Relaxed crystal structures

Nb2MoTe4 (I4/mmm), relaxed in r2SCAN+rVV10:
{"group": "I4/mmm", "cell": {"a": 3.435, "c": 28.387}, "sites": [["Nb", "4e", 0, 0, 0.2764], ["Mo", "2a", 0, 0, 0], ["Te", "4e", 0, 0, 0.1699], ["Te", "4e", 0, 0, 0.4428]]}

Nb2MoTe4 (P21/m), relaxed in r2SCAN+rVV10:
{"group": "P2_1/m", "cell": {"a": 10.549, "b": 3.676, "c": 10.673, "beta": 119.98}, "sites": [["Mo", "2e", 0.0965, 0.25, 0.4885], ["Nb", "2e", 0.3885, 0.25, 0.9005], ["Nb", "2e", 0.5141, 0.25, 0.6115], ["Te", "2e", 0.2668, 0.25, 0.3353], ["Te", "2e", 0.0589, 0.25, 0.7189], ["Te", "2e", 0.6704, 0.25, 0.9392], ["Te", "2e", 0.6692, 0.25, 0.3346]]}

Nb2MoTe4 (P-1), relaxed in r2SCAN+rVV10:
{"group": "P-1", "cell": {"a": 6.966, "b": 7.442, "c": 7.365, "alpha": 91.16, "beta": 92.08, "gamma": 93.32}, "sites": [["Mo", "2i", 0.2755, 0.422, 0.5368], ["Nb", "2i", 0.5479, 0.2042, 0.4225], ["Nb", "2i", 0.4017, 0.5456, 0.2156], ["Te", "2i", 0.3868, 0.1226, 0.7511], ["Te", "2i", 0.7425, 0.3813, 0.1375], ["Te", "2i", 0.1031, 0.7259, 0.3819], ["Te", "2i", 0.2085, 0.2159, 0.2145]]}

Nb2MoTe4 (P-3), relaxed in r2SCAN+rVV10:
{"group": "P-3", "cell": {"a": 10.639, "c": 10.9}, "sites": [["Mo", "6g", 0.4862, 0.0909, 0.081], ["Nb", "6g", 0.4903, 0.1021, 0.4179], ["Nb", "6g", 0.4877, 0.0975, 0.7505], ["Te", "6g", 0.3385, 0.2709, 0.0819], ["Te", "6g", 0.333, 0.2697, 0.4172], ["Te", "6g", 0.333, 0.2726, 0.7507], ["Te", "2d", "1/3", "2/3", 0.0738], ["Te", "2d", "1/3", "2/3", 0.4131], ["Te", "2d", "1/3", "2/3", 0.7626]]}

Nb2MoTe4 (P21/m), relaxed in r2SCAN+rVV10:
{"group": "P2_1/m", "cell": {"a": 12.869, "b": 3.484, "c": 7.977, "beta": 92.64}, "sites": [["Nb", "2e", 0.0664, 0.75, 0.9302], ["Mo", "2e", 0.18, 0.25, 0.1922], ["Nb", "2e", 0.3473, 0.75, 0.0765], ["Te", "2e", 0.0282, 0.75, 0.3137], ["Te", "2e", 0.2458, 0.25, 0.8554], ["Te", "2e", 0.2889, 0.75, 0.4012], ["Te", "2e", 0.5092, 0.25, 0.2004]]}

Nb2MoTe4 (P21/m), relaxed in r2SCAN+rVV10:
{"group": "P2_1/m", "cell": {"a": 12.963, "b": 3.546, "c": 7.99, "beta": 99.26}, "sites": [["Mo", "2e", 0.0476, 0.75, 0.936], ["Nb", "2e", 0.1832, 0.25, 0.1963], ["Nb", "2e", 0.3498, 0.75, 0.0789], ["Te", "2e", 0.0433, 0.75, 0.3261], ["Te", "2e", 0.2331, 0.25, 0.8567], ["Te", "2e", 0.3149, 0.75, 0.4054], ["Te", "2e", 0.5183, 0.25, 0.1864]]}

Nb2MoTe4 (P-1), relaxed in r2SCAN+rVV10:
{"group": "P-1", "cell": {"a": 6.75, "b": 7.248, "c": 7.665, "alpha": 76.47, "beta": 66.52, "gamma": 90.35}, "sites": [["Nb", "1a", 0, 0, 0], ["Nb", "1c", 0, 0.5, 0], ["Mo", "2i", 0.671, 0.8626, 0.5104], ["Nb", "2i", 0.6693, 0.3758, 0.5087], ["Te", "2i", 0.9739, 0.8226, 0.7157], ["Te", "2i", 0.9733, 0.3176, 0.716], ["Te", "2i", 0.4508, 0.5497, 0.7993], ["Te", "2i", 0.4536, 0.0458, 0.7875]]}

Nb2MoTe4 (P63/m), relaxed in r2SCAN+rVV10:
{"group": "P6_3/m", "cell": {"a": 10.641, "c": 10.926}, "sites": [["Mo", "6h", 0.4889, 0.0936, 0.25], ["Nb", "12i", 0.4864, 0.097, 0.5888], ["Te", "6h", 0.3376, 0.266, 0.25], ["Te", "12i", 0.3351, 0.2735, 0.5848], ["Te", "2c", "1/3", "2/3", 0.25], ["Te", "4f", "1/3", "2/3", 0.5913]]}

Nb2MoTe4 (P61), relaxed in r2SCAN+rVV10:
{"group": "P6_1", "cell": {"a": 10.642, "c": 10.924}, "sites": [["Mo", "6a", 0.4894, 0.0944, 0.25], ["Nb", "6a", 0.4872, 0.0983, 0.5883], ["Nb", "6a", 0.487, 0.0962, 0.9113], ["Te", "6a", 0.3352, 0.2723, 0.2519], ["Te", "6a", 0.334, 0.274, 0.5827], ["Te", "6a", 0.3361, 0.2675, 0.9152], ["Te", "6a", 0.3297, 0.662, 0.2497]]}

Nb2MoTe4 (P1), relaxed in r2SCAN+rVV10:
{"group": "P1", "cell": {"a": 7.203, "b": 7.185, "c": 7.26, "alpha": 90.92, "beta": 91.48, "gamma": 92.18}, "sites": [["Mo", "1a", 0.252, 0.417, 0.542], ["Nb", "1a", 0.802, 0.5817, 0.4659], ["Mo", "1a", 0.5534, 0.2482, 0.4212], ["Nb", "1a", 0.4672, 0.7821, 0.602], ["Nb", "1a", 0.4235, 0.5402, 0.2304], ["Nb", "1a", 0.5956, 0.4682, 0.7789], ["Te", "1a", 0.4027, 0.1302, 0.7514], ["Te", "1a", 0.6269, 0.8891, 0.2692], ["Te", "1a", 0.7629, 0.3988, 0.1266], ["Te", "1a", 0.2555, 0.611, 0.8781], ["Te", "1a", 0.1398, 0.7523, 0.3889], ["Te", "1a", 0.8958, 0.2563, 0.6255], ["Te", "1a", 0.2251, 0.2099, 0.2216], ["Te", "1a", 0.8109, 0.8007, 0.7889]]}

Nb2MoTe4 (P4/m), relaxed in r2SCAN+rVV10:
{"group": "P4/m", "cell": {"a": 19.047, "c": 3.722}, "sites": [["Mo", "1a", 0, 0, 0], ["Mo", "1d", 0.5, 0.5, 0.5], ["Nb", "4k", 0.1007, 0.0374, 0.5], ["Nb", "4j", 0.3984, 0.4625, 0], ["Mo", "4j", 0.2102, 0.2033, 0], ["Nb", "4k", 0.2855, 0.3018, 0.5], ["Te", "4j", 0.0652, 0.1465, 0], ["Te", "4k", 0.435, 0.3541, 0.5], ["Te", "4k", 0.2384, 0.095, 0.5], ["Te", "4j", 0.2571, 0.4134, 0], ["Te", "4j", 0.351, 0.2143, 0], ["Te", "4k", 0.144, 0.2866, 0.5]]}

Nb2MoTe4 (Cm), relaxed in r2SCAN+rVV10:
{"group": "Cm", "cell": {"a": 14.447, "b": 3.571, "c": 14.849, "beta": 114.75}, "sites": [["Nb", "2a", 0, 0, 0], ["Nb", "2a", 0.1429, 0, 0.3454], ["Nb", "2a", 0.289, 0, 0.7065], ["Nb", "2a", 0.6714, 0, 0.5235], ["Mo", "2a", 0.611, 0, 0.1769], ["Mo", "2a", 0.7925, 0, 0.3863], ["Te", "2a", 0.0094, 0, 0.4401], ["Te", "2a", 0.2804, 0, 0.2408], ["Te", "2a", 0.3317, 0, 0.5409], ["Te", "2a", 0.3322, 0, 0.9161], ["Te", "2a", 0.6387, 0, 0.6979], ["Te", "2a", 0.6475, 0, 0.0077], ["Te", "2a", 0.9574, 0, 0.7895], ["Te", "2a", 0.9644, 0, 0.1694]]}
